Relaxed surfaces of Ca2Mo3O8 (P63mc)

Miller indices refer to the conventional cell with roughly a = 5.9 Å, c = 11.1 Å. A slab's termination, or an adsorbate's site, needn't be the most stable one. Unless it was free, the lattice is the bulk crystal's, which may come from another functional.

A (0001) slab (8 Ca, 12 Mo and 32 O atoms), relaxed in r2SCAN with the first 26 atoms held:
52
Lattice="5.8431 0 0 -2.9216 5.0603 0 0 0 36.5369" pbc="T T F"
Ca 2.922 1.687 13.035
O 1.403 0.81 14.501
O 4.44 0.81 14.501
O 2.922 3.44 14.501
O 0 3.374 14.676
Mo 0 1.471 15.7
Mo -1.647 4.325 15.7
Mo 1.647 4.325 15.7
O -1.337 2.602 16.792
O 1.337 2.602 16.792
O 0 4.917 16.792
O 0 0 17.141
Ca 2.922 1.687 17.978
Ca 0 3.374 18.559
O 0 1.62 20.025
O -1.519 4.25 20.025
O 1.519 4.25 20.025
O 2.922 1.687 20.201
Mo 1.274 0.736 21.225
Mo 4.569 0.736 21.225
Mo 2.922 3.589 21.225
O 2.922 0.143 22.317
O 1.585 2.458 22.317
O 4.258 2.458 22.317
O 0 0 22.666
Ca 0 3.374 23.502
Ca 0 3.374 7.771
O 0 1.601 8.943
O -1.535 4.26 8.943
O 1.535 4.26 8.943
O 2.922 1.687 9.157
Mo 1.288 0.744 10.163
Mo 4.555 0.744 10.163
Mo 2.922 3.573 10.163
O 2.922 0.133 11.252
O 1.576 2.464 11.252
O 4.267 2.464 11.252
O 0 0 11.599
Ca 0 3.374 12.474
Ca 2.922 1.687 24.114
O 1.389 0.802 25.543
O 4.454 0.802 25.543
O 2.922 3.456 25.543
O 0 3.374 25.714
Mo 0 1.486 26.758
Mo -1.635 4.317 26.758
Mo 1.635 4.317 26.758
O -1.356 2.591 27.766
O 1.356 2.591 27.766
O 0 4.939 27.766
O 0 0 28.22
Ca 2.922 1.687 28.854

A (10-10) slab (12 Ca, 18 Mo and 48 O atoms), relaxed in r2SCAN:
78
Lattice="5.8431 0 0 0 11.0491 0 0 0 30.2009" pbc="T T F"
O 0 3.948 7.322
O 2.922 3.819 7.595
O 1.476 7.602 8.114
O 4.368 7.602 8.114
Mo 1.224 2.92 8.455
Mo 4.62 2.92 8.455
Ca 2.922 9.374 8.589
Ca 2.922 5.825 8.682
O 0 1.38 8.773
Mo 0 7.959 9.068
O 2.922 1.788 9.161
O 1.632 3.989 9.964
O 4.211 3.989 9.964
O 1.351 9.343 10.102
O 4.492 9.343 10.102
Ca 0 0.081 10.683
Ca 0 5.129 10.916
O 2.922 7.153 10.878
O 0 7.314 10.989
Mo 2.922 2.756 11.104
O 1.476 1.623 11.72
O 4.367 1.623 11.72
Mo 1.654 8.349 11.841
Mo 4.189 8.349 11.841
O 0 9.448 12.402
O 2.922 4.213 12.557
O 2.922 9.767 12.596
O 0 3.89 12.703
Mo 1.648 2.79 13.305
Mo 4.196 2.79 13.305
O 1.519 7.122 13.376
O 4.325 7.122 13.376
Mo 2.922 8.308 14.05
O 2.922 1.567 14.164
O 0 1.771 14.247
Ca 0 10.601 14.224
Ca 0 5.653 14.266
O 1.347 3.88 15.014
O 4.496 3.88 15.014
O 1.574 9.405 15.187
O 4.269 9.405 15.187
Ca 2.922 0.129 15.935
Ca 2.922 5.077 15.977
O 0 7.091 16.037
O 2.922 7.295 15.954
Mo 0 2.783 16.151
O 1.403 1.597 16.825
O 4.44 1.597 16.825
Mo 1.274 8.315 16.896
Mo 4.569 8.315 16.896
O 2.922 9.415 17.498
O 0 4.243 17.605
O 0 9.737 17.644
O 2.922 3.924 17.799
Mo 1.268 2.825 18.36
Mo 4.575 2.825 18.36
O 1.445 7.147 18.481
O 4.398 7.147 18.481
Mo 0 8.281 19.097
O 2.922 1.79 19.212
O 0 1.628 19.323
Ca 2.922 10.653 19.284
Ca 2.922 5.606 19.518
O 1.57 3.818 20.099
O 4.273 3.818 20.099
O 1.289 9.513 20.237
O 4.554 9.513 20.237
O 0 7.313 21.04
Mo 2.922 2.435 21.133
O 2.922 6.905 21.428
Ca 0 0.3 21.518
Ca 0 3.85 21.612
Mo 1.698 8.445 21.746
Mo 4.145 8.445 21.746
O 1.446 2.077 22.087
O 4.397 2.077 22.087
O 0 9.344 22.606
O 2.922 9.472 22.879

A (10-12) slab (12 Ca, 18 Mo and 48 O atoms), relaxed in r2SCAN with the first 28 atoms held:
78
Lattice="5.8431 0 0 0 14.9837 0 0 0 26.2838" pbc="T T F"
O 0 14.481 11.242
O 2.922 14.656 11.311
O 1.519 6.442 11.839
O 4.325 6.442 11.839
O 1.585 9.342 12.065
O 4.258 9.342 12.065
O 1.585 1.753 12.171
O 4.258 1.753 12.171
Mo 2.922 7.773 12.161
Ca 0 3.246 12.297
Ca 2.922 11.167 12.69
Mo 1.274 14.768 12.704
Mo 4.569 14.768 12.704
O 1.403 12.84 13.034
O 4.44 12.84 13.034
Ca 0 9.598 13.541
O 2.922 4.801 13.631
O 0 4.885 13.798
Mo 1.647 6.283 13.789
Mo 4.196 6.283 13.789
O 2.922 0.19 13.878
Ca 2.922 2.535 13.934
O 0 7.488 14.089
O 0 0.35 14.22
O 2.922 7.842 14.22
Mo 0 13.278 14.331
O 2.922 11.063 14.973
O 0 11.238 15.042
O 2.922 3.15 7.607
O 1.395 10.06 8.182
O 4.448 10.06 8.182
Ca 2.922 6.914 8.277
O 1.256 12.872 8.398
O 4.587 12.872 8.398
O 1.493 5.288 8.609
O 4.35 5.288 8.609
Mo 0 11.475 8.582
Ca 0 14.732 8.865
Mo 1.713 3.457 9.051
Mo 4.13 3.457 9.051
O 1.515 1.413 9.286
O 4.328 1.413 9.286
Ca 2.922 13.021 9.728
O 0 8.27 9.829
O 2.922 8.286 10.042
Mo 1.275 9.745 10.031
Mo 4.568 9.745 10.031
Ca 0 6.04 10.126
O 0 3.707 10.182
O 2.922 10.943 10.426
Mo 2.922 1.738 10.561
O 2.922 3.801 10.634
O 0 11.325 10.553
O 1.382 2.902 15.549
O 4.461 2.902 15.549
Mo 0 4.361 15.919
O 1.365 5.869 15.9
O 4.478 5.869 15.9
O 1.329 13.332 16.023
O 4.514 13.332 16.023
Ca 2.922 14.817 15.963
Ca 0 7.647 16.341
Mo 1.63 11.328 16.429
Mo 4.213 11.328 16.429
O 1.49 9.327 16.616
O 4.353 9.327 16.616
O 2.922 1.489 17.421
Mo 1.35 2.837 17.412
Mo 4.493 2.837 17.412
Ca 2.922 6.023 17.526
O 0 11.616 17.634
Ca 0 13.856 17.687
O 0 1.429 17.805
Mo 2.922 9.637 17.798
O 0 4.336 17.98
O 2.922 11.691 18.01
O 2.922 3.867 18.129
O 2.922 7.97 18.645

A (10-13) slab (16 Ca, 24 Mo and 64 O atoms), relaxed in r2SCAN with the first 43 atoms held:
104
Lattice="5.8431 0 0 2.9216 18.7762 0 0 0 28.0537" pbc="T T F"
O 2.922 1.4 11.5
Ca 2.922 7.933 11.764
O 2.922 10.214 11.918
O 5.843 10.263 12.099
Ca 2.922 16.639 12.261
Mo 4.196 11.634 12.367
Mo 7.491 11.634 12.367
Ca 5.843 14.933 12.783
O 1.337 3.426 12.859
O 4.507 3.426 12.859
O 5.843 12.756 12.901
O 4.44 18.211 12.93
O 7.246 18.211 12.93
Mo 1.647 1.39 12.99
Mo 4.196 1.39 12.99
O 2.922 13.077 13.099
Ca 2.922 4.863 13.279
O 1.403 8.087 13.466
O 4.44 8.087 13.466
Mo 5.843 9.327 14.046
O 5.843 1.554 14.221
O 4.507 10.884 14.264
O 7.18 10.884 14.264
Mo 5.843 18.382 14.289
O 2.922 16.084 14.478
O 2.922 1.643 14.588
O 5.843 16.241 14.58
Ca 5.843 3.842 14.742
O 5.843 6.122 14.896
O 2.922 6.171 15.077
Ca 5.843 12.548 15.238
Mo 1.274 7.543 15.345
Mo 4.569 7.543 15.345
Ca 2.922 10.842 15.761
O 4.507 18.11 15.837
O 7.18 18.11 15.837
O 2.922 8.664 15.879
O 4.325 14.12 15.908
O 7.362 14.12 15.908
Mo 4.196 16.075 15.968
Mo 7.491 16.075 15.968
O 5.843 8.986 16.077
Ca 5.843 0.772 16.257
O 4.445 16.681 7.693
O 7.242 16.681 7.693
O 1.664 0.582 8.377
O 4.179 0.582 8.377
Mo 5.843 17.954 8.379
O 5.843 5.568 8.526
O 2.922 5.386 8.826
O 5.843 14.546 8.811
Ca 2.922 2.409 8.868
Ca 5.843 12.519 8.956
O 2.922 14.484 9.152
Mo 4.545 15.907 9.379
Mo 7.141 15.907 9.379
Ca 5.843 0.399 9.719
Mo 1.314 5.618 9.962
Mo 4.529 5.618 9.962
O 1.386 3.514 10.085
O 4.457 3.514 10.085
O 1.434 7.494 10.089
O 4.409 7.494 10.089
O 2.922 16.978 10.067
O 5.843 17.326 10.248
Ca 5.843 9.03 10.259
O 4.327 12.129 10.456
O 7.359 12.129 10.456
Mo 2.922 13.485 11.038
Mo 5.843 3.692 11.321
O 2.922 5.644 11.274
O 4.255 14.939 11.314
O 7.432 14.939 11.314
O 5.843 1.564 11.635
O 5.843 5.656 11.661
O 1.545 3.852 16.379
O 4.299 3.852 16.379
Mo 2.922 5.209 17.041
O 1.55 6.724 17.295
O 4.293 6.724 17.295
Mo 2.922 14.298 17.278
O 5.843 16.32 17.314
O 5.843 12.04 17.412
O 2.922 12.205 17.476
Ca 5.843 18.595 17.503
O 2.922 16.371 17.572
O 5.843 2.079 18.006
Mo 1.543 3.464 18.217
Mo 4.3 3.464 18.217
Ca 2.922 8.368 18.158
O 2.922 2.031 18.392
O 4.445 9.947 18.655
O 7.241 9.947 18.655
O 4.245 13.981 18.773
O 7.441 13.981 18.773
Ca 5.843 6.543 18.868
Mo 4.507 11.997 18.888
Mo 7.179 11.997 18.888
O 5.843 4.339 19.139
O 2.922 4.802 19.056
Ca 5.843 15.238 19.235
Mo 5.843 10.147 19.881
O 2.922 11.83 20.012
O 5.843 11.995 20.519

A (10-13) slab (16 Ca, 24 Mo and 64 O atoms), relaxed in r2SCAN with the first 43 atoms held:
104
Lattice="5.8431 0 0 2.9216 18.7762 0 0 0 28.0537" pbc="T T F"
O 2.922 1.4 11.5
Ca 2.922 7.933 11.764
O 2.922 10.214 11.918
O 5.843 10.263 12.099
Ca 2.922 16.639 12.261
Mo 4.196 11.634 12.367
Mo 7.491 11.634 12.367
Ca 5.843 14.933 12.783
O 1.337 3.426 12.859
O 4.507 3.426 12.859
O 5.843 12.756 12.901
O 4.44 18.211 12.93
O 7.246 18.211 12.93
Mo 1.647 1.39 12.99
Mo 4.196 1.39 12.99
O 2.922 13.077 13.099
Ca 2.922 4.863 13.279
O 1.403 8.087 13.466
O 4.44 8.087 13.466
Mo 5.843 9.327 14.046
O 5.843 1.554 14.221
O 4.507 10.884 14.264
O 7.18 10.884 14.264
Mo 5.843 18.382 14.289
O 2.922 16.084 14.478
O 2.922 1.643 14.588
O 5.843 16.241 14.58
Ca 5.843 3.842 14.742
O 5.843 6.122 14.896
O 2.922 6.171 15.077
Ca 5.843 12.548 15.238
Mo 1.274 7.543 15.345
Mo 4.569 7.543 15.345
Ca 2.922 10.842 15.761
O 4.507 18.11 15.837
O 7.18 18.11 15.837
O 2.922 8.664 15.879
O 4.325 14.12 15.908
O 7.362 14.12 15.908
Mo 4.196 16.075 15.968
Mo 7.491 16.075 15.968
O 5.843 8.986 16.077
Ca 5.843 0.772 16.257
O 4.443 16.722 7.701
O 7.244 16.722 7.701
O 1.667 0.622 8.375
O 4.176 0.622 8.375
Mo 5.843 17.998 8.388
O 5.843 5.543 8.503
Ca 2.922 2.487 8.823
O 2.922 5.364 8.78
O 5.843 14.573 8.791
Ca 5.843 12.544 8.963
O 2.922 14.501 9.151
Mo 4.546 15.928 9.376
Mo 7.14 15.928 9.376
Ca 5.843 0.419 9.715
Mo 1.307 5.622 9.946
Mo 4.536 5.622 9.946
O 1.392 3.519 10.105
O 4.451 3.519 10.105
O 1.433 7.492 10.085
O 4.41 7.492 10.085
O 2.922 16.994 10.069
O 5.843 17.347 10.248
Ca 5.843 9.035 10.255
O 4.327 12.132 10.456
O 7.36 12.132 10.456
Mo 2.922 13.491 11.037
Mo 5.843 3.689 11.331
O 2.922 5.649 11.268
O 4.257 14.944 11.307
O 7.429 14.944 11.307
O 5.843 1.564 11.636
O 5.843 5.637 11.658
O 1.545 3.852 16.376
O 4.298 3.852 16.376
Mo 2.922 5.204 17.042
O 1.551 6.73 17.297
O 4.292 6.73 17.297
Mo 2.922 14.299 17.276
O 5.843 16.321 17.315
O 5.843 12.014 17.415
O 2.922 12.194 17.483
Ca 5.843 18.599 17.502
O 2.922 16.369 17.573
O 5.843 2.065 18.015
Ca 2.922 8.378 18.149
Mo 1.534 3.464 18.216
Mo 4.309 3.464 18.216
O 2.922 2.042 18.393
O 4.447 9.933 18.709
O 7.239 9.933 18.709
O 4.248 13.976 18.772
O 7.438 13.976 18.772
Ca 5.843 6.538 18.855
Mo 4.507 11.998 18.892
Mo 7.179 11.998 18.892
O 5.843 4.342 19.147
O 2.922 4.798 19.056
Ca 5.843 15.24 19.233
Mo 5.843 10.177 19.929
O 2.922 11.841 20.02
O 5.843 12.038 20.524
